Relaxed structures: P42/mnm MgSb2O6(001) on P-421m BaS3(001)

2 cells of MgSb2O6(001) on 1 of BaS3(001), with [1-10] along [100]; the film is strained by +4.5% and +4.5% in the plane and −2.2% along its normal. The learned potential PET-MAD placed the film on the substrate, for up to three pairs of terminations. DFT then relaxed up to 6 Å on each side of the interface, with the rest of the substrate held and the rest of the film rigid, and the same atoms of each slab alone.

The interface (10 Ba, 8 Mg, 48 O, 30 S and 16 Sb atoms), relaxed in r2SCAN+rVV10:
112
Lattice="6.8689 0 0 0 6.8689 0 0 0 51.84" pbc="T T F"
S 5.651 2.229 6.513
S 1.2 4.654 6.526
S 6.857 3.437 7.69
Ba 6.864 0.014 8.38
Ba 3.431 3.442 8.379
S 3.437 0.001 9.25
S 4.675 5.627 10.348
S 2.197 1.24 10.352
S 5.623 2.189 10.615
S 1.236 4.675 10.611
S 6.867 3.432 11.729
Ba 0 0 12.59
Ba 3.434 3.434 12.59
S 3.434 0 13.453
S 2.204 1.231 14.576
S 4.665 5.638 14.576
S 5.638 2.204 14.767
S 1.231 4.665 14.767
S 0 3.434 15.89
Ba 0 0 16.753
Ba 3.434 3.434 16.753
S 3.434 0 17.617
S 2.204 1.231 18.74
S 4.665 5.638 18.74
S 5.638 2.204 18.931
S 1.231 4.665 18.931
S 0 3.434 20.053
Ba 0 0 20.917
Ba 3.434 3.434 20.917
S 3.452 6.84 21.739
S 4.715 5.586 22.802
S 2.197 1.189 22.888
S 5.609 2.244 23.091
S 1.25 4.664 23.232
S 6.827 3.46 24.283
Ba 6.679 0.191 25.108
Ba 3.441 3.032 25.256
S 3.433 6.398 25.583
S 2.285 0.595 26.905
O 5.279 2.051 26.906
S 4.813 5.367 26.907
O 4.138 5.439 28.34
O 0.988 1.947 28.387
Sb 1.783 4.777 28.397
O 6.646 4.4 28.508
Sb 6.058 2.408 28.558
O 5.577 0.672 29.782
O 1.809 6.235 29.848
Mg 5.445 5.368 29.889
Mg 1.95 1.474 29.978
O 5.158 3.14 30.118
O 2.098 3.713 30.064
O 3.304 1.545 31.484
O 0.573 1.692 31.503
Sb 5.349 1.676 31.479
Sb 1.971 5.087 31.483
O 6.758 5.125 31.498
O 4.03 5.257 31.474
O 5.403 0.315 32.906
Sb 1.938 1.666 32.932
O 5.337 3.044 32.912
O 1.991 3.729 32.92
Sb 5.381 5.108 32.917
O 1.923 6.467 32.904
O 0.668 1.667 34.463
O 3.218 1.679 34.465
Mg 5.376 1.672 34.464
Mg 1.941 5.107 34.464
O 4.102 5.101 34.463
O 6.652 5.114 34.465
O 5.38 0.309 36.017
Sb 1.942 1.673 36.004
O 5.379 3.037 36.018
O 1.946 3.743 36.017
Sb 5.377 5.107 36.004
O 1.944 6.472 36.018
O 0.579 1.673 37.438
O 3.307 1.672 37.437
O 4.014 5.107 37.438
O 6.742 5.106 37.437
Sb 5.378 1.672 37.451
Sb 1.944 5.107 37.451
O 5.384 0.397 38.99
Mg 1.944 1.672 38.99
O 5.371 2.947 38.991
O 1.95 3.831 38.99
Mg 5.378 5.107 38.99
O 1.937 6.382 38.991
O 0.574 1.674 40.517
O 3.313 1.668 40.516
O 4.008 5.109 40.517
O 6.747 5.103 40.516
Sb 5.378 1.672 40.552
Sb 1.944 5.107 40.552
Sb 1.943 1.671 41.922
Sb 5.378 5.105 41.922
O 5.379 0.302 41.989
O 5.373 3.04 41.991
O 1.944 3.736 41.989
O 1.939 6.475 41.991
O 0.615 1.674 43.44
O 3.269 1.671 43.44
O 4.05 5.108 43.44
O 6.704 5.105 43.44
Mg 5.376 1.668 43.747
Mg 1.941 5.103 43.747
Sb 1.942 1.673 44.894
Sb 5.377 5.108 44.894
O 5.378 0.059 45.312
O 5.375 3.29 45.319
O 1.944 3.493 45.312
O 1.94 6.725 45.319

The strained slab of P42/mnm MgSb2O6(001) alone (8 Mg, 48 O and 16 Sb atoms), relaxed in r2SCAN+rVV10:
72
Lattice="6.8689 0 0 0 6.8689 0 0 0 32" pbc="T T F"
O 4.316 1.671 7.04
O 0.091 5.103 7.833
O 3.692 5.104 7.81
O 0.737 1.669 7.975
Sb 5.755 1.67 8.132
Sb 1.899 5.103 8.256
Mg 5.322 5.104 9.339
O 5.414 0.373 9.616
Mg 1.853 1.669 9.598
O 5.415 2.966 9.616
O 1.935 3.786 9.719
O 1.936 6.422 9.718
O 3.291 1.671 11.138
O 4.004 5.103 11.138
O 0.555 1.669 11.193
Sb 5.35 1.67 11.161
Sb 1.94 5.104 11.227
O 6.753 5.105 11.161
O 5.349 0.305 12.582
Sb 1.938 1.67 12.607
O 5.354 3.036 12.582
O 1.947 3.728 12.626
Sb 5.372 5.105 12.574
O 1.952 6.481 12.626
O 0.662 1.665 14.141
O 3.212 1.677 14.143
Mg 5.37 1.67 14.142
Mg 1.936 5.105 14.142
O 4.096 5.099 14.141
O 6.647 5.112 14.143
O 5.374 0.307 15.695
Sb 1.937 1.671 15.682
O 5.373 3.035 15.696
O 1.94 3.741 15.695
Sb 5.371 5.105 15.682
O 1.939 6.47 15.696
O 0.573 1.671 17.116
O 3.302 1.67 17.115
Sb 5.373 1.67 17.129
Sb 1.938 5.105 17.129
O 4.008 5.105 17.116
O 6.736 5.104 17.115
O 5.378 0.395 18.668
Mg 1.938 1.67 18.668
O 5.366 2.945 18.669
O 1.944 3.829 18.668
Mg 5.373 5.105 18.668
O 1.931 6.38 18.669
O 0.568 1.672 20.195
O 3.307 1.666 20.194
Sb 5.373 1.67 20.23
Sb 1.938 5.105 20.23
O 4.002 5.107 20.195
O 6.741 5.101 20.194
Sb 1.937 1.669 21.6
Sb 5.372 5.103 21.6
O 5.373 0.3 21.667
O 5.368 3.038 21.669
O 1.939 3.734 21.667
O 1.933 6.473 21.669
O 0.61 1.672 23.118
O 3.264 1.668 23.118
O 4.044 5.106 23.118
O 6.698 5.103 23.118
Mg 5.37 1.666 23.425
Mg 1.936 5.101 23.425
Sb 1.937 1.671 24.572
Sb 5.371 5.106 24.572
O 5.373 0.057 24.99
O 5.369 3.288 24.997
O 1.938 3.491 24.99
O 1.935 6.723 24.997
